Relaxed structures: P42/mnm RuO2(110) on Fm-3m MgO(100)

4 cells of RuO2(110) on 9 of MgO(100), with [1-1-2] along [011]; the film is strained by +0.9% and −0.7% in the plane and −0.1% along its normal. The learned potential PET-MAD placed the film on the substrate, for up to three pairs of terminations. DFT then relaxed up to 6 Å on each side of the interface, with the rest of the substrate held and the rest of the film rigid, and the same atoms of each slab alone.

The interface (81 Mg, 145 O and 32 Ru atoms), relaxed in r2SCAN+rVV10:
258
Lattice="8.8772 0 0 0 8.8772 0 0 0 44.8" pbc="T T F"
Mg 2.956 0 7.071
Mg 5.915 0 7.071
Mg 8.875 0 7.071
O 1.477 1.479 7.055
O 4.436 1.479 7.055
O 7.396 1.479 7.055
Mg 2.956 2.959 7.071
Mg 5.915 2.959 7.071
Mg 8.875 2.959 7.071
O 1.477 4.438 7.055
O 4.436 4.438 7.055
O 7.396 4.438 7.055
Mg 2.956 5.918 7.071
Mg 5.915 5.918 7.071
Mg 8.875 5.918 7.071
O 1.477 7.397 7.055
O 4.436 7.397 7.055
O 7.396 7.397 7.055
O 2.956 -0.001 9.178
O 5.915 -0.001 9.178
O 8.874 -0.001 9.178
Mg 1.477 1.479 9.159
Mg 4.436 1.479 9.159
Mg 7.395 1.479 9.159
O 2.956 2.958 9.178
O 5.915 2.958 9.178
O 8.874 2.958 9.178
Mg 1.477 4.439 9.159
Mg 4.436 4.439 9.159
Mg 7.395 4.439 9.159
O 2.956 5.918 9.178
O 5.915 5.918 9.178
O 8.874 5.918 9.178
Mg 1.477 7.397 9.159
Mg 4.436 7.397 9.159
Mg 7.395 7.397 9.159
Mg 2.957 0 11.253
Mg 5.916 0 11.253
Mg 8.875 0 11.253
O 1.478 1.479 11.271
O 4.437 1.479 11.271
O 7.396 1.479 11.271
Mg 2.957 2.959 11.253
Mg 5.916 2.959 11.253
Mg 8.875 2.959 11.253
O 1.478 4.438 11.271
O 4.437 4.438 11.271
O 7.396 4.438 11.271
Mg 2.957 5.918 11.253
Mg 5.916 5.918 11.253
Mg 8.875 5.918 11.253
O 1.478 7.397 11.271
O 4.437 7.397 11.271
O 7.396 7.397 11.271
O 0 0 13.353
O 2.959 0 13.353
O 5.918 0 13.353
Mg 1.48 1.48 13.353
Mg 4.439 1.48 13.353
Mg 7.398 1.48 13.353
O 0 2.959 13.353
O 2.959 2.959 13.353
O 5.918 2.959 13.353
Mg 1.48 4.439 13.353
Mg 4.439 4.439 13.353
Mg 7.398 4.439 13.353
O 0 5.918 13.353
O 2.959 5.918 13.353
O 5.918 5.918 13.353
Mg 1.48 7.398 13.353
Mg 4.439 7.398 13.353
Mg 7.398 7.398 13.353
Mg 0 0 15.446
Mg 2.959 0 15.446
Mg 5.918 0 15.446
O 1.48 1.48 15.446
O 4.439 1.48 15.446
O 7.398 1.48 15.446
Mg 0 2.959 15.446
Mg 2.959 2.959 15.446
Mg 5.918 2.959 15.446
O 1.48 4.439 15.446
O 4.439 4.439 15.446
O 7.398 4.439 15.446
Mg 0 5.918 15.446
Mg 2.959 5.918 15.446
Mg 5.918 5.918 15.446
O 1.48 7.398 15.446
O 4.439 7.398 15.446
O 7.398 7.398 15.446
O 0 0 17.538
O 2.959 0 17.538
O 5.918 0 17.538
Mg 1.48 1.48 17.538
Mg 4.439 1.48 17.538
Mg 7.398 1.48 17.538
O 0 2.959 17.538
O 2.959 2.959 17.538
O 5.918 2.959 17.538
Mg 1.48 4.439 17.538
Mg 4.439 4.439 17.538
Mg 7.398 4.439 17.538
O 0 5.918 17.538
O 2.959 5.918 17.538
O 5.918 5.918 17.538
Mg 1.48 7.398 17.538
Mg 4.439 7.398 17.538
Mg 7.398 7.398 17.538
Mg 2.964 0.005 19.642
Mg 8.866 0.006 19.643
O 1.477 1.477 19.648
O 7.401 1.482 19.648
Mg 0.012 2.954 19.643
Mg 5.913 2.954 19.642
O 1.477 4.442 19.646
O 4.442 4.442 19.648
O 7.404 4.445 19.616
Mg 0 5.918 19.622
Mg 2.965 5.907 19.643
Mg 5.913 5.93 19.643
O 1.474 7.392 19.616
O 4.436 7.395 19.648
O 7.401 7.395 19.646
Mg 5.919 0 19.661
O 4.439 1.48 19.651
Mg 2.959 2.96 19.661
Mg 7.413 4.453 21.627
Mg 1.466 7.384 21.627
O 5.903 0.016 21.751
Mg 1.459 1.471 21.775
Mg 4.439 1.48 21.765
Mg 7.419 1.489 21.776
O 2.975 2.944 21.751
O 5.952 2.992 21.755
O 8.855 2.994 21.762
Mg 1.482 4.437 21.785
Mg 4.449 4.46 21.776
O 0.001 5.919 21.801
O 2.926 5.941 21.762
O 5.953 5.896 21.762
Mg 4.43 7.377 21.776
Mg 7.396 7.4 21.785
O 0.023 8.843 21.762
O 2.927 8.844 21.755
O 1.502 1.375 23.798
O 7.376 1.585 23.799
Mg 5.92 2.96 23.844
O 1.485 4.435 23.785
O 4.545 4.416 23.799
O 4.335 7.42 23.798
O 7.395 7.403 23.785
Mg 2.958 8.875 23.845
Mg 5.916 0.002 23.877
O 4.439 1.479 23.936
Mg 2.962 2.957 23.877
Mg 8.79 0.021 24.049
Mg 2.981 5.83 24.05
Mg 0.002 5.919 23.997
Mg 0.09 2.941 24.051
Mg 5.9 6.007 24.05
O 7.503 4.543 24.663
O 1.379 7.296 24.662
O 7.923 0.267 25.91
O 0.965 2.699 25.91
O 3.227 4.963 25.91
O 5.66 6.882 25.91
Ru 7.739 4.779 26.838
O 0.821 5.106 26.826
O 8.066 6.737 26.826
Ru 1.148 7.065 26.837
O 1.412 0.151 26.986
O 5.319 0.609 26.971
Ru 0.006 1.483 27.047
O 3.57 2.358 26.97
O 7.476 2.815 26.987
Ru 2.174 3.753 27.019
O 5.776 4.515 26.987
Ru 4.444 5.922 27.047
O 3.112 7.329 26.986
Ru 6.714 8.091 27.019
Ru 3.356 0.396 27.118
Ru 5.532 2.571 27.119
O 7.779 0.338 28.262
O 1.111 2.627 28.262
O 3.3 4.817 28.262
O 5.589 7.026 28.262
O 7.782 4.823 28.837
O 1.104 7.022 28.837
O 3.33 0.37 28.968
O 5.557 2.597 28.969
O 0.857 0.624 30.149
O 8.031 2.344 30.148
Ru 6.681 3.72 30.128
O 5.304 5.071 30.149
Ru 0.005 5.922 30.088
O 3.584 6.774 30.147
Ru 2.207 8.124 30.128
O 5.809 0.119 30.165
Ru 7.772 0.373 30.164
Ru 4.444 1.483 30.173
Ru 1.116 2.594 30.164
O 3.079 2.848 30.167
O 1.365 4.563 30.153
Ru 3.333 4.812 30.164
Ru 5.555 7.033 30.164
O 7.523 7.282 30.155
O 3.334 0.374 31.37
O 5.553 2.593 31.37
O 7.773 4.812 31.37
O 1.115 7.032 31.37
O 7.771 0.377 32.081
O 1.113 2.596 32.081
O 3.332 4.815 32.081
O 5.552 7.034 32.081
O 1.369 0.12 33.307
Ru 3.331 0.376 33.32
O 5.295 0.634 33.306
Ru 0.003 1.486 33.292
O 3.588 2.339 33.307
Ru 5.551 2.595 33.32
O 7.514 2.853 33.306
Ru 2.222 3.705 33.292
O 5.807 4.558 33.307
Ru 7.77 4.815 33.32
O 0.857 5.072 33.306
Ru 4.441 5.925 33.292
O 8.027 6.777 33.307
Ru 1.112 7.034 33.32
O 3.076 7.292 33.306
Ru 6.66 8.144 33.292
O 7.771 0.375 34.498
O 1.113 2.594 34.498
O 3.332 4.814 34.498
O 5.552 7.033 34.498
O 3.335 0.373 35.258
O 5.554 2.592 35.258
O 7.773 4.812 35.258
O 1.115 7.031 35.258
Ru 7.773 0.375 36.37
Ru 1.115 2.595 36.37
Ru 3.334 4.814 36.37
Ru 5.553 7.033 36.37
O 5.822 0.105 36.512
O 0.845 0.646 36.504
Ru 4.442 1.483 36.541
O 8.042 2.324 36.512
O 3.064 2.865 36.504
Ru 6.661 3.703 36.541
O 1.384 4.544 36.512
O 5.284 5.085 36.504
Ru 0.003 5.922 36.541
O 3.603 6.763 36.512
O 7.503 7.304 36.504
Ru 2.222 8.141 36.541
O 3.327 0.377 37.625
O 5.546 2.596 37.625
O 7.766 4.815 37.625
O 1.108 7.035 37.625

The strained slab of P42/mnm RuO2(110) alone (64 O and 32 Ru atoms), relaxed in r2SCAN+rVV10:
96
Lattice="8.8772 0 0 0 8.8772 0 0 0 25.6" pbc="T T F"
O 7.773 0.377 6.908
O 1.115 2.597 6.908
O 3.335 4.816 6.908
O 5.554 7.035 6.908
O 1.387 0.105 8.032
O 5.286 0.645 8.036
Ru 0.008 1.485 7.977
O 3.606 2.324 8.031
O 7.505 2.864 8.036
Ru 2.228 3.704 7.977
O 5.826 4.543 8.031
O 0.848 5.083 8.036
Ru 4.447 5.923 7.977
O 8.045 6.762 8.031
O 3.067 7.302 8.036
Ru 6.666 8.143 7.977
Ru 3.337 0.374 8.18
Ru 5.556 2.594 8.18
Ru 7.775 4.813 8.18
Ru 1.117 7.032 8.18
O 7.776 0.375 9.282
O 1.118 2.594 9.282
O 3.337 4.814 9.282
O 5.556 7.034 9.282
O 3.336 0.377 10.036
O 5.555 2.596 10.036
O 7.774 4.816 10.036
O 1.116 7.035 10.036
O 5.81 0.122 11.213
Ru 7.774 0.377 11.205
O 0.861 0.633 11.216
Ru 4.445 1.487 11.242
O 8.03 2.341 11.214
Ru 1.116 2.597 11.205
O 3.08 2.852 11.217
Ru 6.665 3.706 11.242
O 1.372 4.561 11.214
Ru 3.336 4.816 11.205
O 5.3 5.071 11.217
Ru 0.007 5.926 11.242
O 3.591 6.78 11.213
Ru 5.555 7.035 11.205
O 7.519 7.29 11.217
Ru 2.226 8.145 11.242
O 3.337 0.377 12.446
O 5.556 2.596 12.446
O 7.775 4.815 12.446
O 1.117 7.034 12.446
O 7.773 0.379 13.157
O 1.116 2.599 13.157
O 3.335 4.818 13.157
O 5.554 7.037 13.157
O 1.371 0.122 14.382
Ru 3.334 0.379 14.396
O 5.298 0.637 14.381
Ru 0.005 1.489 14.368
O 3.59 2.342 14.382
Ru 5.553 2.598 14.396
O 7.517 2.856 14.381
Ru 2.224 3.708 14.368
O 5.81 4.561 14.382
Ru 7.772 4.817 14.396
O 0.859 5.075 14.381
Ru 4.444 5.928 14.368
O 8.029 6.78 14.382
Ru 1.115 7.037 14.396
O 3.078 7.295 14.381
Ru 6.663 8.147 14.368
O 7.773 0.378 15.573
O 1.116 2.597 15.573
O 3.335 4.816 15.573
O 5.554 7.036 15.573
O 3.337 0.376 16.333
O 5.556 2.595 16.333
O 7.776 4.814 16.333
O 1.118 7.034 16.333
Ru 7.775 0.378 17.445
Ru 1.117 2.597 17.445
Ru 3.337 4.817 17.445
Ru 5.556 7.036 17.445
O 5.825 0.108 17.587
O 0.848 0.649 17.58
Ru 4.444 1.486 17.617
O 8.044 2.327 17.587
O 3.067 2.868 17.58
Ru 6.663 3.705 17.617
O 1.386 4.546 17.587
O 5.286 5.088 17.58
Ru 0.005 5.925 17.617
O 3.605 6.766 17.587
O 7.505 7.307 17.58
Ru 2.225 8.144 17.617
O 3.329 0.38 18.701
O 5.549 2.599 18.701
O 7.768 4.818 18.701
O 1.11 7.037 18.701
